Relaxed surfaces of MnNi14Al (P4/mmm)

Miller indices refer to the conventional cell with roughly a = 5.0 Å, c = 7.1 Å. A slab's termination, or an adsorbate's site, needn't be the most stable one. Unless it was free, the lattice is the bulk crystal's, which may come from another functional.

A (101) slab (3 Al, 3 Mn and 42 Ni atoms, net moment 38.9 μB), relaxed in r2SCAN with the first 16 atoms held:
48
Lattice="4.9597 0 0 0 8.6055 0 0 0 24.4571" pbc="T T F"
Ni 0 1.459 11.218
Al 2.48 1.459 11.218
Ni 1.243 3.64 11.242
Ni 3.717 3.64 11.242
Ni 0 5.762 11.218
Ni 2.48 5.762 11.218
Ni 1.243 7.884 11.193
Ni 3.717 7.884 11.193
Mn 0 0.03 13.244
Ni 2.48 0.03 13.244
Ni 0 4.333 13.244
Ni 2.48 4.333 13.244
Ni 1.243 6.451 13.224
Ni 3.717 6.451 13.224
Ni 1.243 2.214 13.264
Ni 3.717 2.214 13.264
Al 2.48 4.309 7.113
Ni 0 0.004 7.194
Ni 2.48 0.006 7.201
Ni 1.24 2.126 7.187
Ni 3.72 2.126 7.187
Ni 0 4.335 7.201
Ni 1.235 6.498 7.22
Ni 3.725 6.498 7.22
Ni 1.248 0.716 9.178
Ni 3.711 0.716 9.178
Mn 0 2.89 9.189
Ni 2.48 2.899 9.194
Ni 1.25 5.059 9.21
Ni 3.71 5.059 9.21
Ni 0 7.19 9.204
Ni 2.48 7.189 9.174
Ni 2.48 2.903 15.247
Al 2.48 7.211 15.244
Ni 1.236 0.774 15.286
Ni 3.724 0.774 15.286
Ni 0 2.907 15.278
Ni 1.232 5.037 15.256
Ni 3.728 5.037 15.256
Ni 0 7.184 15.295
Ni 1.251 3.588 17.223
Ni 3.709 3.588 17.223
Ni 2.48 5.793 17.23
Ni 0 1.483 17.259
Ni 2.48 1.493 17.274
Ni 1.263 7.983 17.255
Ni 3.697 7.983 17.255
Mn 0 5.784 17.433

A (001) slab (2 Al, 2 Mn and 28 Ni atoms, net moment 26.1 μB), relaxed in r2SCAN with the first 16 atoms held:
32
Lattice="4.9597 0 0 0 4.9597 0 0 0 26.5485" pbc="T T F"
Ni 0 0 10.656
Ni 2.48 0 10.656
Ni 0 2.48 10.656
Ni 2.48 2.48 10.656
Ni 1.243 1.243 12.376
Ni 3.717 1.243 12.376
Ni 1.243 3.717 12.376
Ni 3.717 3.717 12.376
Mn 0 0 14.172
Ni 2.48 0 14.172
Ni 0 2.48 14.172
Al 2.48 2.48 14.172
Ni 1.243 1.243 15.969
Ni 3.717 1.243 15.969
Ni 1.243 3.717 15.969
Ni 3.717 3.717 15.969
Mn 0 0 7.024
Al 2.48 2.48 7.122
Ni 2.48 0 7.256
Ni 0 2.48 7.256
Ni 1.235 1.235 8.938
Ni 3.725 1.235 8.938
Ni 1.235 3.725 8.938
Ni 3.725 3.725 8.938
Ni 0 0 17.72
Ni 2.48 0 17.695
Ni 0 2.48 17.695
Ni 2.48 2.48 17.734
Ni 1.239 1.239 19.362
Ni 3.721 1.239 19.362
Ni 1.239 3.721 19.362
Ni 3.721 3.721 19.362

A (201) slab (5 Al, 5 Mn and 70 Ni atoms, net moment 65.4 μB), relaxed in r2SCAN with the first 32 atoms held:
80
Lattice="4.9597 0 0 0 14.9139 0 0 0 25.3788" pbc="T T F"
Ni 1.243 3.702 10.623
Ni 3.717 3.702 10.623
Ni 1.243 11.157 10.628
Ni 3.717 11.157 10.628
Ni 0 1.667 11.223
Ni 2.48 1.667 11.223
Ni 0 9.124 11.223
Ni 2.48 9.124 11.223
Ni 1.243 7.09 11.817
Ni 3.717 7.09 11.817
Ni 1.243 14.545 11.823
Ni 3.717 14.545 11.823
Mn 0 4.983 12.392
Ni 2.48 4.983 12.392
Ni 0 12.44 12.392
Al 2.48 12.44 12.392
Ni 1.243 2.875 12.967
Ni 3.717 2.875 12.967
Ni 1.243 10.334 12.961
Ni 3.717 10.334 12.961
Ni 0 0.842 13.561
Ni 2.48 0.842 13.561
Ni 0 8.299 13.561
Ni 2.48 8.299 13.561
Ni 1.243 6.264 14.161
Ni 3.717 6.264 14.161
Ni 1.243 13.723 14.156
Ni 3.717 13.723 14.156
Ni 0 4.158 14.731
Al 2.48 4.158 14.731
Mn 0 11.615 14.731
Ni 2.48 11.615 14.731
Ni 1.247 1.221 7.27
Ni 3.713 1.221 7.27
Ni 1.247 8.723 7.272
Ni 3.713 8.723 7.272
Mn 0 6.604 7.591
Al 2.48 14.049 7.655
Ni 0 14.107 7.749
Ni 2.48 6.645 7.781
Ni 1.264 4.541 8.324
Ni 3.696 4.541 8.324
Ni 1.238 11.993 8.297
Ni 3.722 11.993 8.297
Ni 2.48 2.527 8.846
Ni 0 2.529 8.875
Ni 0 9.997 8.853
Ni 2.48 9.988 8.897
Ni 1.254 0.463 9.488
Ni 3.706 0.463 9.488
Ni 1.225 7.918 9.485
Ni 3.735 7.918 9.485
Ni 0 5.812 10.02
Mn 0 13.256 10.049
Ni 2.48 13.265 10.04
Al 2.48 5.807 10.075
Ni 1.229 2.08 15.31
Ni 3.731 2.08 15.31
Ni 1.249 9.536 15.303
Ni 3.711 9.536 15.303
Ni 0 0.007 15.889
Ni 2.48 0.005 15.869
Ni 0 7.475 15.87
Ni 2.48 7.484 15.898
Ni 1.247 5.405 16.482
Ni 3.712 5.405 16.482
Ni 1.248 12.844 16.509
Ni 3.712 12.844 16.509
Ni 2.48 3.329 17.036
Ni 0 10.773 17.062
Al 2.48 10.82 17.138
Mn 0 3.395 17.229
Ni 1.244 1.207 17.588
Ni 3.716 1.207 17.588
Ni 1.24 8.687 17.603
Ni 3.72 8.687 17.603
Ni 0 6.682 18.084
Ni 2.48 6.667 18.114
Ni 0 14.128 18.119
Ni 2.48 14.138 18.108

A (100) slab (3 Al, 3 Mn and 42 Ni atoms, net moment 38.7 μB), relaxed in r2SCAN with the first 20 atoms held:
48
Lattice="4.9597 0 0 0 7.0325 0 0 0 29.1592" pbc="T T F"
Ni 1.243 1.797 12.1
Ni 3.717 1.797 12.1
Ni 1.243 5.236 12.1
Ni 3.717 5.236 12.1
Mn 0 0 13.342
Ni 2.48 0 13.342
Ni 0 3.516 13.342
Ni 2.48 3.516 13.342
Ni 1.243 1.797 14.585
Ni 3.717 1.797 14.585
Ni 1.243 5.236 14.585
Ni 3.717 5.236 14.585
Ni 0 0 15.822
Al 2.48 0 15.822
Ni 0 3.516 15.822
Ni 2.48 3.516 15.822
Ni 1.243 1.797 17.059
Ni 3.717 1.797 17.059
Ni 1.243 5.236 17.059
Ni 3.717 5.236 17.059
Ni 1.238 1.814 7.297
Ni 3.722 1.814 7.297
Mn 0 6.903 8.255
Ni 2.48 0.016 8.438
Ni 2.48 3.548 8.425
Ni 0 3.55 8.416
Ni 1.223 1.778 9.645
Ni 3.736 1.778 9.645
Ni 1.252 5.244 9.624
Ni 3.708 5.244 9.624
Ni 0 7.024 10.844
Al 2.48 0.001 10.888
Ni 0 3.518 10.87
Ni 2.48 3.519 10.868
Mn 0 0.012 18.295
Ni 2.48 0.013 18.299
Ni 0 3.503 18.297
Ni 2.48 3.514 18.304
Ni 1.251 5.253 19.515
Ni 3.708 5.253 19.515
Ni 1.242 1.801 19.57
Ni 3.717 1.801 19.57
Al 2.48 0.097 20.813
Ni 0 3.516 20.75
Ni 2.48 3.512 20.769
Ni 0 7.028 20.754
Ni 1.257 5.275 21.857
Ni 3.703 5.275 21.857
